Relaxed structures: R-3m KLaO2(10-14) on F-43m GaP(110)

3 cells of KLaO2(10-14) on 4 of GaP(110), with [20-2-1] along [1-10]; the film is strained by +2.4% and −2.2% in the plane and +0.0% along its normal. The learned potential PET-MAD placed the film on the substrate, for up to three pairs of terminations. DFT then relaxed up to 6 Å on each side of the interface, with the rest of the substrate held and the rest of the film rigid, and the same atoms of each slab alone.

The interface (40 Ga, 21 K, 21 La, 42 O and 40 P atoms), relaxed in r2SCAN+rVV10:
164
Lattice="7.6854 0 0 0 10.8689 0 0 0 50.4" pbc="T T F"
P 3.837 1.202 6.986
P 7.679 1.202 6.986
P 3.837 6.637 6.986
P 7.679 6.637 6.986
Ga 1.916 2.338 7.586
Ga 5.758 2.338 7.586
Ga 1.916 7.773 7.586
Ga 5.758 7.773 7.586
Ga -0.001 0.001 9.035
Ga 3.842 0.001 9.035
Ga -0.001 5.435 9.035
Ga 3.842 5.435 9.035
P 1.919 4.078 9.121
P 5.762 4.078 9.121
P 1.919 9.512 9.121
P 5.762 9.512 9.121
P -0.001 1.336 11.013
P 3.842 1.336 11.013
Ga 1.922 2.704 11.05
Ga 5.765 2.704 11.05
P -0.001 6.77 11.013
P 3.842 6.77 11.013
Ga 1.922 8.138 11.05
Ga 5.765 8.138 11.05
Ga 0 0 12.949
Ga 3.843 0 12.949
P 1.921 4.076 12.949
P 5.764 4.076 12.949
Ga 0 5.434 12.949
Ga 3.843 5.434 12.949
P 1.921 9.51 12.949
P 5.764 9.51 12.949
P 0 1.359 14.87
P 3.843 1.359 14.87
Ga 1.921 2.717 14.87
Ga 5.764 2.717 14.87
P 0 6.793 14.87
P 3.843 6.793 14.87
Ga 1.921 8.152 14.87
Ga 5.764 8.152 14.87
Ga 0 0 16.791
Ga 3.843 0 16.791
P 1.921 4.076 16.791
P 5.764 4.076 16.791
Ga 0 5.434 16.791
Ga 3.843 5.434 16.791
P 1.921 9.51 16.791
P 5.764 9.51 16.791
P 0 1.359 18.713
P 3.843 1.359 18.713
Ga 1.921 2.717 18.713
Ga 5.764 2.717 18.713
P 0 6.793 18.713
P 3.843 6.793 18.713
Ga 1.921 8.152 18.713
Ga 5.764 8.152 18.713
P 1.931 4.093 20.619
P 5.756 4.093 20.629
Ga 0 5.444 20.638
Ga 3.846 10.837 20.594
Ga 7.676 10.832 20.594
Ga 3.844 5.475 20.702
P 1.922 9.48 20.653
P 5.758 9.468 20.654
P 3.85 1.381 22.489
P 7.673 1.396 22.466
Ga 1.926 2.722 22.527
Ga 5.749 2.768 22.577
P 0.002 6.806 22.602
Ga 1.964 8.123 22.608
Ga 5.727 8.119 22.619
P 3.841 6.728 22.739
Ga 3.864 10.545 24.024
Ga 0.005 10.56 23.988
Ga 7.66 5.022 24.114
P 1.902 3.873 24.518
P 5.734 3.901 24.6
P 1.921 9.437 24.626
P 5.788 9.428 24.627
Ga 3.804 5.278 24.749
O 3.637 5.844 26.504
K 5.914 7.559 27.312
K 5.957 0.275 27.519
La 2.082 7.606 27.475
La 2.219 0.266 27.646
K 6.008 3.739 27.627
La 2.123 3.826 27.581
O 3.672 2.103 27.693
O 3.648 9.293 27.71
O 0.542 5.702 27.791
O 0.512 9.334 27.842
O 0.569 2.102 27.865
O 1.943 7.477 29.892
O 1.915 0.261 30.014
O 1.958 3.934 29.973
La 0.307 2.078 30.237
La 0.279 5.716 30.163
La 0.272 9.313 30.191
K 4.13 2.058 30.277
K 4.131 5.729 30.29
K 4.119 9.304 30.252
O 6.376 0.278 30.418
O 6.338 3.896 30.411
O 6.324 7.497 30.414
O 0.062 2.076 32.67
O 0.062 5.699 32.67
O 0.062 9.322 32.67
K 2.278 0.272 32.861
La 6.124 0.268 32.859
K 2.278 3.895 32.861
La 6.124 3.891 32.859
K 2.278 7.518 32.861
La 6.124 7.514 32.859
O 4.493 2.083 33.046
O 4.493 5.706 33.046
O 4.493 9.329 33.046
O 5.876 0.265 35.305
O 5.876 3.888 35.305
O 5.876 7.51 35.305
K 0.406 2.083 35.496
La 4.252 2.079 35.494
K 0.406 5.706 35.496
La 4.252 5.702 35.494
K 0.406 9.329 35.496
La 4.252 9.325 35.494
O 2.621 0.271 35.681
O 2.621 3.894 35.681
O 2.621 7.517 35.681
O 4.004 2.076 37.941
O 4.004 5.699 37.941
O 4.004 9.322 37.941
La 2.379 0.268 38.129
K 6.219 0.272 38.131
La 2.379 3.891 38.129
K 6.219 3.895 38.131
La 2.379 7.514 38.129
K 6.219 7.518 38.131
O 0.749 2.083 38.316
O 0.749 5.706 38.316
O 0.749 9.329 38.316
O 2.158 0.269 40.562
O 2.158 3.892 40.562
O 2.158 7.515 40.562
K 4.352 2.082 40.734
K 4.352 5.705 40.734
K 4.352 9.328 40.734
La 0.544 2.082 40.788
La 0.544 5.704 40.788
La 0.544 9.327 40.788
O 6.578 0.271 40.978
O 6.578 3.894 40.978
O 6.578 7.517 40.978
O 0.284 2.077 43.147
O 0.284 5.7 43.147
O 0.284 9.323 43.147
La 6.281 0.272 43.326
La 6.281 3.895 43.326
La 6.281 7.518 43.326
O 4.793 2.075 43.386
O 4.793 5.698 43.386
O 4.793 9.321 43.386
K 2.554 0.27 43.471
K 2.554 3.893 43.471
K 2.554 7.516 43.471

The strained slab of R-3m KLaO2(10-14) alone (21 K, 21 La and 42 O atoms), relaxed in r2SCAN+rVV10:
84
Lattice="7.6854 0 0 0 10.8689 0 0 0 30.24" pbc="T T F"
K 5.975 0.254 7.175
O 3.74 2.066 7.231
K 5.977 3.876 7.174
O 3.74 5.689 7.232
K 5.978 7.499 7.174
O 3.74 9.313 7.232
La 2.24 0.255 7.299
La 2.241 3.878 7.299
La 2.242 7.501 7.3
O 0.571 2.065 7.45
O 0.572 5.689 7.45
O 0.571 9.311 7.449
O 1.956 0.254 9.63
O 1.956 3.877 9.63
O 1.956 7.5 9.63
La 0.293 2.065 9.833
La 0.293 5.688 9.833
La 0.292 9.311 9.833
K 4.162 2.066 9.895
K 4.162 5.689 9.896
K 4.161 9.312 9.896
O 6.373 0.254 10.037
O 6.374 3.876 10.037
O 6.374 7.499 10.037
O 0.085 2.061 12.306
O 0.085 5.684 12.306
O 0.085 9.307 12.306
K 2.3 0.257 12.497
La 6.146 0.253 12.495
K 2.3 3.88 12.497
La 6.146 3.876 12.495
K 2.3 7.503 12.497
La 6.146 7.498 12.495
O 4.515 2.067 12.682
O 4.515 5.691 12.682
O 4.515 9.313 12.682
O 5.898 0.249 14.942
O 5.898 3.872 14.942
O 5.898 7.495 14.942
K 0.428 2.068 15.132
La 4.274 2.064 15.13
K 0.428 5.691 15.132
La 4.274 5.687 15.13
K 0.428 9.314 15.132
La 4.274 9.31 15.13
O 2.643 0.256 15.317
O 2.643 3.879 15.317
O 2.643 7.502 15.317
O 4.026 2.061 17.577
O 4.026 5.684 17.577
O 4.026 9.307 17.577
La 2.402 0.253 17.765
K 6.241 0.257 17.767
La 2.402 3.876 17.765
K 6.241 3.88 17.767
La 2.402 7.498 17.765
K 6.241 7.503 17.767
O 0.771 2.067 17.952
O 0.771 5.691 17.952
O 0.771 9.313 17.952
O 2.18 0.254 20.198
O 2.18 3.877 20.198
O 2.18 7.5 20.198
La 0.567 2.066 20.424
K 4.374 2.067 20.37
La 0.567 5.689 20.424
K 4.374 5.69 20.37
La 0.567 9.312 20.424
K 4.374 9.313 20.37
O 6.6 0.256 20.614
O 6.6 3.878 20.614
O 6.6 7.502 20.614
O 0.306 2.062 22.783
O 0.306 5.684 22.783
O 0.306 9.307 22.783
La 6.303 0.257 22.962
O 4.815 2.059 23.022
La 6.303 3.879 22.962
O 4.815 5.682 23.022
La 6.303 7.502 22.962
O 4.815 9.305 23.022
K 2.576 0.255 23.108
K 2.576 3.878 23.108
K 2.576 7.501 23.108
